Relaxed structures from a DFT study of Rh on Mo's site at the 1/2⟨111⟩ edge dislocation in Mo (Im-3m)

They can include metastable forms and reference structures, such as a clean host or a free molecule. Learned potentials proposed many of the starting structures, and made any amorphous part.

The defect in the dipole's cell (Mo608Rh), relaxed in PBEsol with the first 428 atoms held:
609
Lattice="39.4671 0 0 0.48 30.9928 -2.5555 0 0 7.6665" pbc="T T T"
Mo 0.737 15.525 -1.279
Mo 19.166 15.548 -1.276
Mo 3.352 15.666 -1.283
Mo 16.553 15.688 -1.271
Mo 5.978 15.79 -1.285
Mo 13.926 15.808 -1.269
Mo 8.623 15.868 -1.281
Mo 11.278 15.875 -1.274
Mo 3.249 20.169 -1.292
Mo 16.651 20.191 -1.264
Mo 5.921 20.255 -1.288
Mo 8.605 20.305 -1.281
Mo 11.294 20.31 -1.274
Mo 13.979 20.27 -1.267
Mo 19.516 24.539 -1.283
Mo 39.84 24.508 -1.276
Mo 3.116 24.606 -1.279
Mo 16.776 24.633 -1.279
Mo 5.853 24.684 -1.278
Mo 8.585 24.732 -1.278
Mo 11.314 24.739 -1.277
Mo 14.043 24.704 -1.277
Mo 22.545 28.731 -1.287
Mo 36.798 28.696 -1.271
Mo 39.632 28.833 -1.274
Mo 19.711 28.874 -1.284
Mo 2.982 28.958 -1.275
Mo 16.897 29.002 -1.282
Mo 5.782 29.067 -1.276
Mo 8.563 29.141 -1.276
Mo 14.105 29.103 -1.283
Mo 11.332 29.156 -1.281
Mo 7.921 9.15 -0.061
Mo 0.536 0.027 -0.001
Mo 17.433 0.123 -0.001
Mo 3.369 0.162 -0.002
Mo 6.193 0.287 -0.003
Mo 14.602 0.259 -0.001
Mo 8.998 0.365 -0.001
Mo 11.792 0.355 -0.001
Mo 26 4.092 0.002
Mo 28.751 4.053 -0.001
Mo 31.499 4.063 -0.003
Mo 34.255 4.121 -0.004
Mo 23.237 4.174 0.003
Mo 37.024 4.211 -0.005
Mo 0.342 4.321 -0.009
Mo 20.457 4.281 0.006
Mo 3.151 4.448 -0.015
Mo 17.654 4.41 0.012
Mo 6.005 4.602 -0.018
Mo 14.806 4.567 0.015
Mo 11.882 4.737 0
Mo 8.942 4.756 -0.001
Mo 26.061 8.509 -0.007
Mo 28.769 8.474 -0.003
Mo 31.477 8.481 0.001
Mo 34.185 8.527 0.005
Mo 23.36 8.578 -0.009
Mo 36.887 8.604 0.007
Mo 20.668 8.673 -0.008
Mo 39.581 8.703 0.005
Mo 2.783 8.817 0
Mo 17.996 8.785 -0.003
Mo 15.368 8.926 0.015
Mo 5.402 8.957 -0.021
Mo 10.372 9.237 0.008
Mo 20.845 13.179 -0.012
Mo 39.395 13.207 0.009
Mo 2.541 13.349 0.006
Mo 18.233 13.32 -0.008
Mo 5.145 13.5 0.004
Mo 15.631 13.474 -0.004
Mo 7.76 13.626 0.002
Mo 13.021 13.609 -0.001
Mo 10.391 13.67 0
Mo 2.426 17.883 -0.013
Mo 18.353 17.864 0.012
Mo 5.066 17.995 -0.012
Mo 15.719 17.981 0.014
Mo 7.724 18.072 -0.007
Mo 10.396 18.096 0.002
Mo 13.065 18.064 0.01
Mo 2.286 22.367 -0.008
Mo 15.813 22.448 0.007
Mo 18.508 22.36 0.006
Mo 4.986 22.452 -0.007
Mo 7.693 22.509 -0.004
Mo 10.401 22.529 0.001
Mo 13.109 22.507 0.004
Mo 21.483 26.634 -0.013
Mo 38.8 26.642 0.008
Mo 2.124 26.756 0.004
Mo 18.688 26.756 -0.007
Mo 4.898 26.854 0.002
Mo 7.657 26.924 0.001
Mo 10.407 26.95 0
Mo 13.156 26.926 -0.003
Mo 15.914 26.857 -0.004
Mo 30.145 30.628 -0.002
Mo 27.348 30.669 -0.003
Mo 32.944 30.681 0
Mo 24.531 30.783 -0.001
Mo 35.763 30.797 -0.001
Mo 21.696 30.924 -0.001
Mo 38.594 30.931 -0.001
Mo 12.836 9.119 0.058
Mo 4.847 6.682 1.25
Mo 7.726 6.818 1.226
Mo 30.587 1.847 1.276
Mo 25.041 1.926 1.281
Mo 27.819 1.855 1.279
Mo 33.362 1.905 1.274
Mo 22.242 2.038 1.281
Mo 36.157 2.006 1.274
Mo 38.969 2.127 1.272
Mo 19.421 2.17 1.283
Mo 2.33 2.26 1.269
Mo 16.58 2.319 1.285
Mo 5.179 2.408 1.269
Mo 8.033 2.543 1.271
Mo 13.721 2.477 1.281
Mo 10.875 2.571 1.279
Mo 25.12 6.316 1.276
Mo 27.85 6.268 1.276
Mo 30.578 6.262 1.276
Mo 33.309 6.298 1.277
Mo 22.385 6.396 1.278
Mo 36.044 6.367 1.277
Mo 19.643 6.496 1.283
Mo 38.785 6.46 1.275
Mo 2.066 6.567 1.267
Mo 16.886 6.612 1.296
Mo 14.068 6.742 1.31
Mo 11.056 6.852 1.3
Mo 22.534 10.842 1.262
Mo 38.594 10.906 1.29
Mo 1.764 11.03 1.288
Mo 19.887 10.957 1.265
Mo 17.268 11.093 1.27
Mo 4.369 11.178 1.281
Mo 14.681 11.264 1.281
Mo 6.945 11.353 1.271
Mo 12.107 11.42 1.286
Mo 9.524 11.462 1.274
Mo 1.608 15.573 1.275
Mo 17.425 15.642 1.284
Mo 4.225 15.71 1.271
Mo 6.857 15.822 1.271
Mo 14.804 15.772 1.287
Mo 9.509 15.879 1.276
Mo 12.163 15.86 1.284
Mo 1.477 20.097 1.264
Mo 4.138 20.201 1.263
Mo 14.872 20.248 1.29
Mo 17.538 20.157 1.291
Mo 6.814 20.276 1.27
Mo 9.502 20.311 1.276
Mo 12.19 20.302 1.284
Mo 1.288 24.542 1.279
Mo 4.029 24.635 1.277
Mo 17.689 24.604 1.276
Mo 6.765 24.704 1.276
Mo 9.495 24.739 1.278
Mo 12.223 24.732 1.278
Mo 14.953 24.684 1.278
Mo 23.495 28.68 1.269
Mo 37.745 28.743 1.284
Mo 20.653 28.828 1.27
Mo 1.106 28.876 1.282
Mo 3.917 28.997 1.28
Mo 17.833 28.961 1.272
Mo 6.712 29.097 1.28
Mo 12.255 29.145 1.275
Mo 15.033 29.074 1.272
Mo 9.486 29.154 1.278
Mo 37.95 4.246 2.55
Mo 1.275 4.361 2.545
Mo 4.096 4.495 2.539
Mo 6.971 4.659 2.537
Mo 26.964 8.493 2.55
Mo 21.564 8.639 2.547
Mo 24.26 8.552 2.547
Mo 6.254 9.014 2.521
Mo 8.748 9.203 2.507
Mo 19.102 13.271 2.546
Mo 3.303 17.923 2.542
Mo 5.95 18.025 2.544
Mo 3.185 22.398 2.547
Mo 5.887 22.475 2.549
Mo 19.617 26.718 2.547
Mo 1.48 0.072 2.554
Mo 18.378 0.075 2.554
Mo 4.312 0.206 2.554
Mo 15.544 0.216 2.554
Mo 7.13 0.321 2.553
Mo 12.727 0.331 2.556
Mo 9.93 0.373 2.554
Mo 24.16 4.143 2.558
Mo 26.917 4.074 2.557
Mo 29.666 4.051 2.554
Mo 32.417 4.078 2.552
Mo 35.176 4.148 2.552
Mo 21.386 4.243 2.561
Mo 18.592 4.365 2.566
Mo 15.761 4.51 2.57
Mo 12.871 4.684 2.567
Mo 9.923 4.78 2.555
Mo 29.671 8.472 2.554
Mo 32.38 8.492 2.558
Mo 35.087 8.55 2.561
Mo 37.787 8.635 2.562
Mo 1.008 8.739 2.56
Mo 18.882 8.746 2.551
Mo 3.665 8.86 2.552
Mo 16.235 8.876 2.562
Mo 13.665 9.045 2.599
Mo 11.18 9.222 2.593
Mo 0.801 13.253 2.564
Mo 3.409 13.399 2.561
Mo 16.498 13.422 2.551
Mo 6.015 13.547 2.559
Mo 13.892 13.569 2.553
Mo 8.635 13.652 2.557
Mo 11.269 13.661 2.556
Mo 16.6 17.945 2.569
Mo 13.952 18.041 2.567
Mo 8.614 18.086 2.55
Mo 11.287 18.092 2.56
Mo 16.712 22.421 2.562
Mo 8.596 22.52 2.553
Mo 11.304 22.526 2.557
Mo 14.012 22.491 2.56
Mo 39.732 26.682 2.562
Mo 3.05 26.791 2.558
Mo 16.837 26.826 2.55
Mo 5.819 26.882 2.557
Mo 8.574 26.938 2.556
Mo 11.323 26.948 2.554
Mo 14.074 26.907 2.552
Mo 28.282 30.645 2.554
Mo 31.076 30.636 2.555
Mo 25.472 30.74 2.554
Mo 33.881 30.716 2.556
Mo 36.706 30.841 2.555
Mo 22.642 30.876 2.555
Mo 39.539 30.976 2.555
Mo 28.742 1.844 3.833
Mo 25.969 1.896 3.836
Mo 31.511 1.86 3.83
Mo 34.292 1.935 3.829
Mo 23.177 1.997 3.836
Mo 37.092 2.045 3.829
Mo 20.364 2.124 3.837
Mo 0.443 2.17 3.827
Mo 3.277 2.308 3.824
Mo 17.53 2.267 3.84
Mo 14.674 2.425 3.839
Mo 6.132 2.458 3.825
Mo 8.98 2.568 3.826
Mo 11.822 2.555 3.837
Mo 26.031 6.296 3.831
Mo 28.759 6.262 3.831
Mo 31.488 6.269 3.831
Mo 34.22 6.318 3.832
Mo 23.297 6.366 3.832
Mo 36.957 6.397 3.832
Mo 0.233 6.494 3.828
Mo 20.558 6.461 3.835
Mo 2.987 6.605 3.816
Mo 17.809 6.572 3.845
Mo 5.788 6.724 3.801
Mo 8.73 6.847 3.791
Mo 36.823 10.834 3.845
Mo 20.767 10.916 3.819
Mo 39.476 10.945 3.845
Mo 18.138 11.045 3.824
Mo 2.636 11.076 3.842
Mo 5.231 11.236 3.833
Mo 15.54 11.203 3.832
Mo 7.805 11.399 3.826
Mo 12.967 11.376 3.841
Mo 10.387 11.468 3.835
Mo 2.48 15.62 3.828
Mo 18.296 15.595 3.837
Mo 15.679 15.732 3.841
Mo 5.101 15.752 3.825
Mo 7.739 15.848 3.828
Mo 13.045 15.837 3.841
Mo 10.394 15.881 3.835
Mo 2.362 20.134 3.819
Mo 18.423 20.121 3.846
Mo 5.028 20.23 3.821
Mo 15.762 20.221 3.846
Mo 7.709 20.293 3.827
Mo 10.398 20.313 3.834
Mo 13.085 20.288 3.841
Mo 2.202 24.575 3.833
Mo 18.602 24.572 3.83
Mo 4.942 24.661 3.832
Mo 7.675 24.72 3.832
Mo 10.405 24.741 3.833
Mo 13.133 24.72 3.833
Mo 15.864 24.66 3.832
Mo 35.848 28.646 3.84
Mo 21.598 28.781 3.825
Mo 38.689 28.789 3.839
Mo 2.045 28.918 3.836
Mo 18.771 28.919 3.827
Mo 4.851 29.034 3.835
Mo 15.964 29.04 3.828
Mo 7.638 29.122 3.835
Mo 13.179 29.128 3.829
Mo 10.409 29.159 3.832
Mo 15.018 6.695 3.86
Mo 12.106 6.833 3.881
Mo 19.324 0.027 5.11
Mo 2.425 0.117 5.11
Mo 5.254 0.248 5.109
Mo 16.488 0.17 5.109
Mo 8.065 0.348 5.109
Mo 13.663 0.298 5.111
Mo 10.86 0.369 5.109
Mo 25.081 4.116 5.113
Mo 27.834 4.061 5.111
Mo 30.582 4.054 5.108
Mo 33.335 4.097 5.107
Mo 22.313 4.207 5.115
Mo 36.099 4.179 5.106
Mo 19.526 4.322 5.119
Mo 38.878 4.283 5.103
Mo 2.211 4.403 5.099
Mo 5.047 4.546 5.093
Mo 16.71 4.458 5.126
Mo 13.843 4.626 5.127
Mo 7.948 4.712 5.099
Mo 10.895 4.772 5.108
Mo 25.16 8.528 5.103
Mo 27.866 8.482 5.106
Mo 30.574 8.474 5.11
Mo 33.283 8.508 5.114
Mo 22.462 8.607 5.102
Mo 35.988 8.576 5.117
Mo 19.774 8.708 5.104
Mo 38.685 8.668 5.117
Mo 1.898 8.776 5.114
Mo 17.114 8.829 5.112
Mo 4.54 8.907 5.101
Mo 14.512 8.981 5.139
Mo 7.095 9.082 5.061
Mo 9.574 9.234 5.087
Mo 19.972 13.224 5.099
Mo 38.521 13.163 5.121
Mo 1.672 13.3 5.119
Mo 4.277 13.45 5.115
Mo 17.365 13.37 5.104
Mo 14.762 13.523 5.107
Mo 6.886 13.59 5.114
Mo 12.146 13.64 5.111
Mo 9.513 13.667 5.112
Mo 1.55 17.84 5.099
Mo 17.478 17.906 5.124
Mo 4.184 17.96 5.098
Mo 14.837 18.013 5.123
Mo 6.836 18.051 5.101
Mo 9.504 18.094 5.109
Mo 12.177 18.081 5.118
Mo 1.388 22.334 5.103
Mo 4.085 22.426 5.103
Mo 17.611 22.392 5.118
Mo 6.79 22.494 5.105
Mo 9.499 22.527 5.11
Mo 12.207 22.519 5.113
Mo 14.913 22.471 5.117
Mo 1.196 26.72 5.116
Mo 20.548 26.677 5.101
Mo 3.974 26.824 5.113
Mo 17.761 26.792 5.105
Mo 6.739 26.905 5.112
Mo 9.491 26.947 5.111
Mo 12.239 26.94 5.108
Mo 14.993 26.884 5.107
Mo 29.214 30.631 5.111
Mo 26.411 30.701 5.109
Mo 32.009 30.654 5.112
Mo 23.587 30.829 5.11
Mo 34.821 30.755 5.111
Mo 37.65 30.886 5.111
Mo 20.75 30.972 5.11
Mo 12.011 9.179 5.168
Mo 6.746 6.771 6.35
Mo 29.665 1.842 6.388
Mo 26.895 1.872 6.391
Mo 32.435 1.88 6.385
Mo 24.11 1.959 6.391
Mo 35.223 1.969 6.385
Mo 21.304 2.08 6.392
Mo 38.03 2.085 6.383
Mo 1.385 2.214 6.382
Mo 18.477 2.218 6.394
Mo 4.227 2.357 6.38
Mo 15.628 2.372 6.396
Mo 7.084 2.505 6.384
Mo 12.77 2.521 6.391
Mo 9.927 2.575 6.386
Mo 24.209 6.34 6.387
Mo 26.94 6.28 6.386
Mo 29.668 6.26 6.387
Mo 32.398 6.281 6.387
Mo 35.132 6.341 6.387
Mo 21.472 6.427 6.389
Mo 37.871 6.428 6.387
Mo 1.149 6.53 6.381
Mo 18.727 6.533 6.397
Mo 3.913 6.644 6.367
Mo 15.956 6.653 6.412
Mo 13.098 6.794 6.433
Mo 9.837 6.851 6.375
Mo 21.649 10.878 6.373
Mo 37.71 10.868 6.401
Mo 0.888 10.987 6.401
Mo 19.011 11 6.377
Mo 3.505 11.125 6.396
Mo 16.403 11.146 6.383
Mo 6.089 11.297 6.385
Mo 13.826 11.325 6.396
Mo 8.665 11.438 6.381
Mo 11.248 11.452 6.396
Rh 29.688 19.489 -1.283
Mo 27.067 19.632 -1.303
Mo 32.308 19.605 -1.256
Mo 24.526 19.799 -1.286
Mo 34.849 19.768 -1.271
Mo 37.435 19.927 -1.285
Mo 21.937 19.954 -1.273
Mo 0.595 20.057 -1.291
Mo 19.306 20.083 -1.267
Mo 27.973 24.156 -1.329
Mo 25.06 24.303 -1.309
Mo 22.266 24.427 -1.293
Mo 37.085 24.398 -1.262
Mo 28.252 28.445 -1.283
Mo 31.095 28.433 -1.274
Mo 33.942 28.542 -1.273
Mo 25.4 28.573 -1.285
Mo 31.335 24.138 -1.237
Mo 34.28 24.275 -1.246
Mo 26.409 21.948 -0.056
Mo 28.786 12.913 -0.007
Mo 31.458 12.916 0.004
Mo 26.119 12.959 -0.014
Mo 34.121 12.978 0.01
Mo 23.473 13.056 -0.014
Mo 36.768 13.08 0.011
Mo 28.793 17.309 0.018
Mo 26.185 17.436 -0.008
Mo 31.415 17.382 -0.019
Mo 34.055 17.454 0.001
Mo 23.577 17.579 -0.001
Mo 36.662 17.603 -0.003
Mo 20.97 17.727 0.006
Mo 39.27 17.75 -0.009
Mo 28.875 21.803 -0.037
Mo 31.313 21.754 0.036
Mo 33.811 21.996 0.045
Mo 23.839 22.123 -0.014
Mo 36.406 22.143 0.006
Mo 21.19 22.255 0.001
Mo 39.064 22.264 -0.005
Mo 30.153 26.222 -0.003
Mo 27.203 26.315 -0.016
Mo 33.1 26.339 0.016
Mo 24.314 26.488 -0.016
Mo 35.976 26.507 0.014
Mo 27.989 19.581 1.202
Mo 26.009 24.252 1.241
Mo 27.881 10.699 1.271
Mo 30.57 10.691 1.277
Mo 33.258 10.726 1.285
Mo 25.2 10.754 1.264
Mo 35.934 10.802 1.29
Mo 27.905 15.128 1.278
Mo 30.564 15.126 1.279
Mo 25.271 15.232 1.266
Mo 33.208 15.191 1.277
Mo 35.846 15.292 1.286
Mo 22.647 15.357 1.269
Mo 38.463 15.43 1.28
Mo 20.036 15.499 1.276
Mo 30.556 19.544 1.311
Mo 33.119 19.644 1.299
Mo 25.397 19.735 1.27
Mo 35.699 19.825 1.277
Mo 22.806 19.905 1.279
Mo 20.186 20.042 1.287
Mo 38.309 19.973 1.269
Mo 29.022 24.165 1.265
Mo 32.333 24.17 1.322
Mo 35.225 24.321 1.307
Mo 23.19 24.388 1.256
Mo 38.006 24.436 1.288
Mo 20.431 24.503 1.27
Mo 29.199 28.43 1.274
Mo 26.353 28.523 1.272
Mo 32.042 28.457 1.282
Mo 34.894 28.592 1.284
Mo 27.007 12.938 2.544
Mo 24.354 13.022 2.542
Mo 21.719 13.136 2.542
Mo 37.53 17.654 2.55
Mo 0.676 17.795 2.545
Mo 29.702 21.763 2.541
Mo 27.241 21.877 2.491
Mo 24.707 22.074 2.532
Mo 0.49 22.3 2.549
Mo 25.272 26.429 2.539
Mo 22.421 26.589 2.541
Mo 29.676 12.902 2.553
Mo 32.347 12.932 2.562
Mo 35.005 13.01 2.564
Mo 37.646 13.12 2.567
Mo 29.682 17.335 2.554
Mo 27.058 17.399 2.553
Mo 32.309 17.381 2.555
Mo 24.444 17.526 2.553
Mo 34.925 17.501 2.555
Mo 21.841 17.679 2.559
Mo 19.228 17.819 2.565
Mo 32.149 21.843 2.619
Mo 34.668 22.045 2.581
Mo 22.079 22.214 2.553
Mo 37.287 22.186 2.556
Mo 19.406 22.326 2.56
Mo 31.132 26.246 2.553
Mo 28.188 26.269 2.554
Mo 34.063 26.395 2.571
Mo 36.922 26.555 2.569
Mo 26.093 10.731 3.821
Mo 28.778 10.692 3.829
Mo 31.468 10.696 3.835
Mo 34.152 10.748 3.842
Mo 23.421 10.81 3.818
Mo 28.794 15.13 3.828
Mo 31.454 15.12 3.828
Mo 26.154 15.205 3.829
Mo 34.092 15.216 3.841
Mo 23.52 15.311 3.822
Mo 36.72 15.337 3.839
Mo 20.907 15.452 3.829
Mo 39.334 15.477 3.834
Mo 28.818 19.56 3.795
Mo 26.257 19.672 3.808
Mo 33.979 19.702 3.839
Mo 23.674 19.854 3.832
Mo 36.567 19.877 3.83
Mo 21.061 19.999 3.84
Mo 39.183 20.016 3.821
Mo 26.988 24.198 3.791
Mo 30.209 24.161 3.831
Mo 24.118 24.347 3.804
Mo 21.347 24.466 3.822
Mo 38.924 24.473 3.839
Mo 30.148 28.427 3.834
Mo 27.304 28.478 3.829
Mo 32.99 28.496 3.837
Mo 24.447 28.626 3.825
Mo 31.385 19.563 3.903
Mo 33.321 24.223 3.873
Mo 36.158 24.361 3.855
Mo 27.895 12.921 5.102
Mo 30.567 12.91 5.112
Mo 33.237 12.95 5.12
Mo 25.236 12.989 5.096
Mo 35.888 13.043 5.121
Mo 22.595 13.095 5.097
Mo 30.571 17.302 5.09
Mo 27.951 17.396 5.127
Mo 33.182 17.414 5.115
Mo 25.314 17.478 5.107
Mo 22.709 17.629 5.112
Mo 35.793 17.553 5.109
Mo 38.401 17.702 5.103
Mo 20.101 17.774 5.119
Mo 28.075 21.786 5.06
Mo 30.52 21.793 5.13
Mo 25.568 22.027 5.07
Mo 35.532 22.095 5.125
Mo 22.961 22.171 5.104
Mo 38.175 22.227 5.108
Mo 20.3 22.29 5.114
Mo 29.178 26.232 5.114
Mo 32.123 26.284 5.121
Mo 26.232 26.372 5.094
Mo 23.365 26.54 5.095
Mo 35.025 26.455 5.125
Mo 37.863 26.599 5.122
Mo 32.98 21.909 5.172
Mo 26.987 10.713 6.379
Mo 29.674 10.688 6.386
Mo 32.363 10.71 6.393
Mo 24.31 10.779 6.374
Mo 35.044 10.772 6.4
Mo 29.679 15.122 6.385
Mo 27.029 15.167 6.378
Mo 32.331 15.155 6.395
Mo 24.394 15.27 6.378
Mo 34.971 15.251 6.396
Mo 21.777 15.405 6.382
Mo 37.591 15.384 6.393
